Relaxed point defects in Ba2SnO4 (I4/mmm)

Each is one defect in a periodic cell, named by the atoms that it adds and removes. Nearby atoms may have rearranged, and its site needn't be the most stable one. Unless it was free, the lattice is the bulk crystal's, which may come from another functional.

One O vacancy (Ba18O35Sn9, charge -2), relaxed in r2SCAN:
62
Lattice="-6.2381 -6.2381 -6.6563 -6.2381 6.2381 -6.6563 6.2381 -6.2381 -6.6563" pbc="T T T"
O -4.142 -4.16 -15.388
Ba -2.038 -6.28 -15.245
Ba -6.239 -6.234 -15.217
Ba -6.238 -2.083 -15.216
Ba -2.037 -2.037 -15.245
Sn 0.001 -12.326 -13.309
Sn -0.001 -8.468 -13.311
O -2.176 -8.29 -13.313
O -4.153 -6.229 -13.313
O -6.238 -4.158 -13.312
Sn -4.147 -4.159 -13.312
O -2.075 -4.159 -13.312
O -8.323 -2.088 -13.312
O -4.151 -2.088 -13.312
O 0 -2.047 -13.311
O -10.3 -0.029 -13.31
O -6.238 -0.006 -13.313
O -2.174 -0.027 -13.31
Ba -2.038 -6.28 -11.379
Ba -6.238 -6.234 -11.409
Ba -6.238 -2.084 -11.408
Ba -2.039 -2.039 -11.378
O -4.144 -4.158 -11.237
O -0.001 -4.16 -11.244
O -8.284 0.025 -11.23
O -4.191 0.025 -11.23
O -0.001 -8.23 -11.065
O 0.001 -0.087 -11.066
O -6.238 -1.995 -8.903
O -2.047 -6.214 -8.737
O 2.05 -6.214 -8.736
O -2.048 -2.104 -8.738
O 2.047 -2.103 -8.738
O -6.238 2.079 -8.724
O -2.094 2.079 -8.732
Ba -4.138 -4.161 -8.623
Ba 0 -4.159 -8.624
Ba 4.137 -4.159 -8.623
Ba -4.2 -0.042 -8.589
Ba -4.201 4.201 -8.589
Sn -2.052 -6.235 -6.655
Sn 2.054 -6.235 -6.655
O -2.032 -4.159 -6.656
O 2.032 -4.159 -6.656
O -4.064 -2.053 -6.657
Sn -2.053 -2.082 -6.656
O -0.001 -2.074 -6.656
Sn 2.052 -2.082 -6.656
O -6.238 -0.034 -6.657
O -2.087 0.009 -6.656
Sn -6.238 2.079 -6.656
O -4.163 2.079 -6.656
Sn -2.092 2.079 -6.656
Ba -4.135 -4.159 -4.688
Ba 0 -4.159 -4.687
Ba 4.136 -4.157 -4.688
Ba -4.2 -0.041 -4.722
Ba -4.199 4.199 -4.722
O -2.05 -2.103 -4.575
O 2.047 -2.103 -4.575
O -2.096 2.08 -4.581
O 0.001 -0.087 -2.247

One O vacancy (Ba18O35Sn9, charge -1, atomic moments summing to 0.9 μB), loosely relaxed in r2SCAN:
62
Lattice="-6.2381 -6.2381 -6.6563 -6.2381 6.2381 -6.6563 6.2381 -6.2381 -6.6563" pbc="T T T"
O -4.144 -4.164 -15.381
Ba -2.052 -6.274 -15.244
Ba -6.237 -2.096 -15.238
Ba -2.053 -2.055 -15.242
O -2.141 -8.324 -13.314
O -4.147 -6.241 -13.313
O -6.239 -4.166 -13.313
Sn -4.146 -4.165 -13.313
O -2.071 -4.165 -13.313
O -8.331 -2.089 -13.313
O -4.147 -2.089 -13.313
O -0.001 -2.029 -13.312
O -10.339 -0.003 -13.312
Sn -8.3 -0.003 -13.313
O -6.239 -0.026 -13.314
Sn -4.178 -0.004 -13.313
O -2.139 -0.005 -13.312
Ba -2.052 -6.274 -11.383
Ba -6.238 -6.237 -11.388
Ba -6.237 -2.095 -11.386
Ba -2.052 -2.052 -11.383
O -0.001 -4.165 -11.251
O -4.145 -4.162 -11.245
O -8.297 0.01 -11.235
O -4.182 0.012 -11.235
O -0.002 -8.293 -11.142
O 0 -0.026 -11.143
O -6.239 -2.058 -8.827
O -2.059 -6.231 -8.736
O 2.059 -6.227 -8.735
O -2.06 -2.1 -8.736
O 2.06 -2.104 -8.736
O -6.237 2.075 -8.719
O -2.096 2.075 -8.725
Ba -4.135 -4.168 -8.625
Ba -0.004 -4.163 -8.619
Ba 4.138 -4.168 -8.622
Ba -4.188 -0.04 -8.588
Ba -0.001 -0.001 -8.583
Ba -4.189 4.185 -8.584
Sn -6.24 -6.088 -6.658
O -2.031 -4.165 -6.657
O 2.03 -4.165 -6.657
Sn -6.239 -2.243 -6.657
O -4.1 -2.088 -6.657
Sn -2.06 -2.089 -6.657
O 0 -2.068 -6.655
Sn 2.059 -2.088 -6.656
O -6.238 -0.06 -6.657
O -2.094 -0.003 -6.657
Sn -6.239 2.075 -6.657
O -4.169 2.073 -6.656
Sn -2.093 2.073 -6.657
Ba -4.136 -4.167 -4.687
Ba -0.004 -4.165 -4.694
Ba 4.14 -4.168 -4.692
Ba -4.188 -0.039 -4.726
Ba -4.19 4.187 -4.729
O -2.062 -2.098 -4.578
O 2.059 -2.102 -4.577
O -2.096 2.076 -4.588
O 0.001 -0.032 -2.171

One O vacancy (Ba18O35Sn9, charge +2), loosely relaxed in r2SCAN:
62
Lattice="-6.2381 -6.2381 -6.6563 -6.2381 6.2381 -6.6563 6.2381 -6.2381 -6.6563" pbc="T T T"
O -4.181 -4.19 -15.396
Ba -2.075 -6.243 -15.264
Ba -6.233 -2.083 -15.264
Ba -2.111 -2.115 -15.283
O -2.076 -8.327 -13.333
Sn 0.003 -8.326 -13.305
O -4.177 -6.241 -13.325
O -6.235 -4.183 -13.323
Sn -4.156 -4.163 -13.331
O -2.075 -4.157 -13.334
Sn 0.004 -4.159 -13.306
O -8.319 -2.083 -13.333
O -4.149 -2.083 -13.334
Sn -8.317 -0.003 -13.305
Sn -4.151 -0.004 -13.306
O 0.004 -10.483 -13.107
O 0.003 -2 -13.113
O -10.476 -0.003 -13.112
O -1.993 -0.004 -13.107
Ba -2.17 -10.305 -11.362
Ba -2.074 -6.241 -11.371
Ba -2.17 -2.177 -11.363
Ba -6.233 -2.079 -11.372
O 0.003 -8.287 -11.255
O 0.003 -4.193 -11.256
O -4.13 -4.139 -11.266
O -8.282 -0.003 -11.255
O -4.189 -0.002 -11.255
O -2.198 -6.242 -8.697
O 2.206 -6.241 -8.697
O -6.236 -2.206 -8.696
O -2.048 -2.056 -8.74
O 2.054 -2.054 -8.741
O -2.049 2.049 -8.739
O -6.235 2.197 -8.697
Ba 0.004 -4.162 -8.609
Ba -4.121 -4.128 -8.627
Ba 4.127 -4.128 -8.626
Ba -4.156 -0.004 -8.608
Ba -4.122 4.121 -8.626
Ba 0.002 -0.003 -8.543
O 0.004 -6.241 -6.72
O -2.081 -4.162 -6.678
O 2.088 -4.162 -6.677
O -4.155 -2.089 -6.678
Sn -2.075 -2.082 -6.676
O 0.003 -2.061 -6.669
Sn 2.082 -2.081 -6.676
O -6.235 -0.004 -6.718
O -2.055 -0.003 -6.668
O -4.155 2.082 -6.677
Sn -2.075 2.075 -6.675
Ba 0.002 -4.164 -4.715
Ba -4.06 -4.067 -4.706
Ba -4.158 -0.003 -4.716
Ba 0.003 -0.003 -4.74
Ba -4.064 4.062 -4.707
O -2.101 -2.106 -4.61
O 2.105 -2.105 -4.61
O -2.102 2.102 -4.61
O 0.001 -0.001 -2.172
Sn 0.003 -0.003 -0.199

One O vacancy (Ba18O35Sn9), loosely relaxed in r2SCAN:
62
Lattice="-6.2381 -6.2381 -6.6563 -6.2381 6.2381 -6.6563 6.2381 -6.2381 -6.6563" pbc="T T T"
O -4.187 -4.194 -15.401
Ba -2.079 -6.241 -15.28
Ba -6.234 -2.084 -15.28
Ba -2.042 -2.044 -15.23
O 0.003 -10.33 -13.299
O -2.092 -8.307 -13.329
O -4.194 -6.241 -13.316
O -6.236 -4.199 -13.314
Sn -4.166 -4.171 -13.33
O -2.093 -4.177 -13.329
O 0.002 -2.154 -13.304
O -8.299 -2.099 -13.328
O -4.171 -2.099 -13.327
O -10.323 -0.002 -13.304
O -2.146 -0.002 -13.296
Sn 0.004 -0.004 -13.085
Ba -2.142 -10.331 -11.379
Ba -2.08 -6.244 -11.372
Ba -2.144 -2.152 -11.382
Ba -6.231 -2.089 -11.369
O 0.006 -8.278 -11.252
Ba -6.234 -6.241 -11.316
O 0 -4.202 -11.253
O -8.273 -0.006 -11.252
O -4.201 0.001 -11.251
O -8.316 -4.157 -11.249
O -4.152 -4.161 -11.249
O -2.053 -6.241 -8.743
O 2.062 -6.241 -8.741
O -6.235 -2.062 -8.741
O -2.045 -2.053 -8.745
O 2.053 -2.053 -8.745
O -2.047 2.046 -8.744
O -6.235 2.054 -8.742
Ba -4.194 -4.196 -8.574
Ba 0.003 -4.159 -8.623
Ba 4.2 -4.2 -8.575
Ba -4.153 -0.004 -8.624
Ba 0.003 -0.004 -8.593
Ba -4.192 4.192 -8.573
Sn -2.054 -6.241 -6.67
O 0.003 -6.242 -6.674
Sn 2.06 -6.242 -6.668
O -2.06 -4.145 -6.672
O 2.068 -4.145 -6.672
Sn -6.234 -2.061 -6.669
O -4.138 -2.068 -6.672
Sn -2.066 -2.073 -6.674
Sn 2.073 -2.072 -6.674
O 0.004 -2.045 -6.659
O -6.234 -0.004 -6.671
O -2.038 -0.003 -6.659
Sn -6.235 2.054 -6.67
O -4.14 2.061 -6.671
Sn -2.067 2.066 -6.673
Ba 0.002 -4.158 -4.715
Ba -4.085 -4.093 -4.725
Ba -4.149 -0.003 -4.713
Ba -4.09 4.088 -4.726
O -2.077 -2.083 -4.593
O 2.083 -2.086 -4.593
O 0.001 -0.002 -1.925

One O vacancy (Ba18O35Sn9, charge +1, atomic moments summing to 0.5 μB), relaxed in r2SCAN:
62
Lattice="-6.2381 -6.2381 -6.6563 -6.2381 6.2381 -6.6563 6.2381 -6.2381 -6.6563" pbc="T T T"
O -4.181 -4.189 -15.396
Ba -2.076 -6.242 -15.269
Ba -6.235 -2.082 -15.268
Ba -2.077 -2.083 -15.257
O -2.082 -8.318 -13.33
O -4.177 -6.241 -13.313
O -6.235 -4.183 -13.311
Sn -4.16 -4.167 -13.327
O -2.082 -4.165 -13.331
O -8.31 -2.089 -13.329
O -4.159 -2.089 -13.33
O 0.003 -10.405 -13.216
O 0.003 -2.078 -13.218
O -10.398 -0.002 -13.216
O -2.072 -0.003 -13.215
Ba -2.074 -6.241 -11.368
Ba -2.156 -2.163 -11.377
Ba -6.235 -2.079 -11.368
O 0.004 -8.282 -11.254
O 0.003 -4.198 -11.255
O -4.141 -4.147 -11.255
O -8.275 -0.002 -11.253
O -4.196 -0.002 -11.253
O -2.137 -6.243 -8.718
O 2.144 -6.241 -8.718
O -6.235 -2.144 -8.718
O -2.049 -2.057 -8.74
O 2.056 -2.056 -8.74
O -2.049 2.049 -8.739
O -6.234 2.136 -8.718
Ba -4.155 -4.162 -8.601
Ba 0.004 -4.162 -8.612
Ba 4.161 -4.162 -8.601
Ba -4.155 -0.004 -8.612
Ba -4.155 4.155 -8.601
Ba 0.003 -0.003 -8.534
Sn -2.069 -6.241 -6.659
O 0.003 -6.241 -6.711
Sn 2.075 -6.241 -6.659
O -2.072 -4.155 -6.674
O 2.079 -4.155 -6.674
Sn -6.235 -2.075 -6.659
O -4.149 -2.08 -6.675
Sn -2.07 -2.078 -6.67
O 0.003 -2.061 -6.656
Sn 2.078 -2.078 -6.67
O -6.235 -0.003 -6.709
O -2.054 -0.003 -6.656
Sn -6.235 2.069 -6.66
O -4.149 2.073 -6.674
Sn -2.071 2.071 -6.67
Ba 0.003 -4.164 -4.712
Ba -4.075 -4.081 -4.721
Ba 4.082 -4.081 -4.72
Ba -4.158 -0.003 -4.712
Ba 0.004 -0.003 -4.703
Ba -4.076 4.075 -4.721
O -2.09 -2.096 -4.599
O 2.096 -2.096 -4.599
O -2.091 2.09 -4.598
O 0.003 -0.003 -2.054
Sn 0.003 -0.004 -0.022

One O vacancy (Ba18O35Sn9, charge +2), relaxed in HSE06:
62
Lattice="-6.2381 -6.2381 -6.6563 -6.2381 6.2381 -6.6563 6.2381 -6.2381 -6.6563" pbc="T T T"
O -4.181 -4.187 -15.391
Ba -2.079 -6.241 -15.258
Ba -6.235 -2.085 -15.259
Ba -2.106 -2.112 -15.275
O -2.076 -8.327 -13.334
Sn 0.003 -8.327 -13.305
O -4.171 -6.241 -13.32
O -6.235 -4.178 -13.319
Sn -4.157 -4.164 -13.332
O -2.076 -4.156 -13.334
Sn 0.003 -4.156 -13.306
O -8.319 -2.083 -13.334
O -4.15 -2.083 -13.334
Sn -8.32 -0.003 -13.306
Sn -4.149 -0.003 -13.305
O 0.003 -10.492 -13.107
O 0.004 -1.99 -13.111
O -10.485 -0.003 -13.111
O -1.984 -0.003 -13.108
Ba -2.076 -6.241 -11.378
Ba -2.184 -2.191 -11.376
Ba -6.235 -2.083 -11.378
O 0.003 -8.29 -11.263
O 0.004 -4.191 -11.264
O -4.132 -4.14 -11.273
O -8.284 -0.004 -11.264
O -4.187 -0.003 -11.263
O -2.199 -6.242 -8.689
O 2.206 -6.241 -8.689
O -6.235 -2.206 -8.688
O -2.05 -2.056 -8.735
O 2.057 -2.056 -8.735
O -2.05 2.051 -8.735
O -6.234 2.199 -8.689
Ba 0.003 -4.159 -8.602
Ba -4.125 -4.133 -8.619
Ba 4.132 -4.133 -8.62
Ba -4.153 -0.003 -8.602
Ba -4.126 4.126 -8.619
Ba 0.003 -0.003 -8.487
O 0.003 -6.241 -6.72
O -2.081 -4.162 -6.678
O 2.088 -4.161 -6.678
O -4.156 -2.089 -6.679
Sn -2.074 -2.081 -6.675
O 0.003 -2.066 -6.664
Sn 2.081 -2.08 -6.675
O -6.234 -0.003 -6.718
O -2.061 -0.003 -6.664
O -4.156 2.082 -6.679
Sn -2.074 2.074 -6.675
Ba 0.004 -4.162 -4.722
Ba -4.046 -4.054 -4.72
Ba 4.053 -4.054 -4.72
Ba -4.155 -0.003 -4.722
Ba 0.003 -0.003 -4.738
Ba -4.047 4.047 -4.72
O -2.099 -2.106 -4.617
O 2.105 -2.105 -4.617
O -2.1 2.099 -4.617
O 0.002 -0.001 -2.18
Sn 0.003 -0.003 -0.221

One O vacancy (Ba18O35Sn9, charge +1, atomic moments summing to 0.5 μB), loosely relaxed in HSE06:
62
Lattice="-6.2381 -6.2381 -6.6563 -6.2381 6.2381 -6.6563 6.2381 -6.2381 -6.6563" pbc="T T T"
O -4.183 -4.189 -15.39
Ba -2.08 -6.241 -15.263
Ba -6.235 -2.086 -15.263
Ba -2.076 -2.082 -15.252
O -2.083 -8.318 -13.329
O -4.174 -6.241 -13.311
O -6.235 -4.179 -13.31
Sn -4.161 -4.167 -13.327
O -2.082 -4.165 -13.33
O -8.31 -2.089 -13.329
O -4.159 -2.089 -13.329
O 0.004 -10.409 -13.215
O 0.003 -2.074 -13.217
O -10.402 -0.003 -13.215
O -2.067 -0.003 -13.214
Ba -2.075 -6.241 -11.373
Ba -2.167 -2.175 -11.381
Ba -6.234 -2.083 -11.373
O 0.004 -8.287 -11.261
O 0.003 -4.195 -11.262
O -4.142 -4.149 -11.263
O -8.279 -0.003 -11.261
O -4.191 -0.004 -11.26
O -2.132 -6.241 -8.711
O 2.138 -6.241 -8.71
O -6.235 -2.138 -8.71
O -2.048 -2.054 -8.733
O 2.055 -2.054 -8.733
O -2.048 2.049 -8.733
O -6.234 2.132 -8.71
Ba -4.156 -4.162 -8.596
Ba 0.003 -4.158 -8.606
Ba 4.162 -4.162 -8.596
Ba -4.152 -0.003 -8.606
Ba -4.155 4.156 -8.596
Ba 0.003 -0.003 -8.497
Sn -2.07 -6.241 -6.659
O 0.003 -6.241 -6.705
Sn 2.077 -6.241 -6.658
O -2.072 -4.155 -6.673
O 2.079 -4.155 -6.673
Sn -6.235 -2.077 -6.659
O -4.149 -2.08 -6.674
Sn -2.071 -2.078 -6.671
O 0.003 -2.065 -6.655
Sn 2.077 -2.077 -6.671
O -6.235 -0.003 -6.703
O -2.058 -0.003 -6.655
Sn -6.235 2.07 -6.659
O -4.149 2.073 -6.673
Sn -2.071 2.071 -6.671
Ba 0.003 -4.163 -4.717
Ba -4.064 -4.071 -4.725
Ba 4.071 -4.071 -4.725
Ba -4.155 -0.003 -4.717
Ba 0.003 -0.004 -4.714
Ba -4.064 4.063 -4.725
O -2.09 -2.096 -4.607
O 2.095 -2.096 -4.607
O -2.09 2.089 -4.606
O 0.003 -0.002 -2.07
Sn 0.004 -0.003 -0.053

One O vacancy (Ba18O35Sn9), relaxed in HSE06:
62
Lattice="-6.2381 -6.2381 -6.6563 -6.2381 6.2381 -6.6563 6.2381 -6.2381 -6.6563" pbc="T T T"
O -4.189 -8.286 -15.398
O -4.189 -4.196 -15.398
Ba -2.077 -6.241 -15.273
Ba -6.234 -2.083 -15.272
Ba -2.038 -2.044 -15.219
O 0.003 -10.327 -13.299
O -2.093 -8.303 -13.327
O -4.187 -6.241 -13.312
O -6.235 -4.192 -13.311
Sn -4.165 -4.172 -13.333
O -2.093 -4.18 -13.328
O 0.003 -2.155 -13.301
O -8.297 -2.1 -13.328
O -4.174 -2.1 -13.327
O -10.322 -0.002 -13.302
O -2.148 -0.003 -13.297
Sn 0.004 -0.003 -13.117
Ba -2.076 -6.241 -11.372
Ba -2.154 -2.163 -11.394
Ba -6.235 -2.083 -11.372
O 0.004 -8.281 -11.257
O -4.156 -4.162 -11.259
O 0.002 -4.2 -11.258
O -8.276 -0.004 -11.257
O -4.198 -0.002 -11.256
O -2.05 -6.241 -8.733
O 2.06 -6.242 -8.733
O -6.234 -2.059 -8.733
O -2.042 -2.049 -8.742
O -2.043 2.043 -8.742
O -6.234 2.052 -8.733
Ba -4.194 -4.2 -8.563
Ba 0.003 -4.162 -8.616
Ba 4.201 -4.201 -8.562
Ba -4.154 -0.003 -8.617
Ba -4.194 4.194 -8.563
Ba 0.004 -0.003 -8.544
Sn -2.055 -6.241 -6.667
O 0.003 -6.242 -6.673
Sn 2.061 -6.241 -6.666
O -2.058 -4.145 -6.671
O 2.065 -4.145 -6.671
Sn -6.235 -2.061 -6.667
O -4.138 -2.065 -6.672
Sn -2.066 -2.073 -6.677
O 0.003 -2.052 -6.656
Sn 2.073 -2.073 -6.677
O -6.234 -0.003 -6.671
O -2.045 -0.003 -6.656
Sn -6.234 2.055 -6.668
O -4.138 2.059 -6.671
Sn -2.066 2.066 -6.677
Ba 0.003 -4.162 -4.715
Ba -4.077 -4.082 -4.737
Ba 4.084 -4.083 -4.738
Ba -4.155 -0.004 -4.716
Ba 0.003 -0.003 -4.681
Ba -4.076 4.076 -4.737
O -2.076 -2.082 -4.602
O 2.081 -2.083 -4.602
O -2.076 2.076 -4.602
O 0.002 -0.002 -1.939
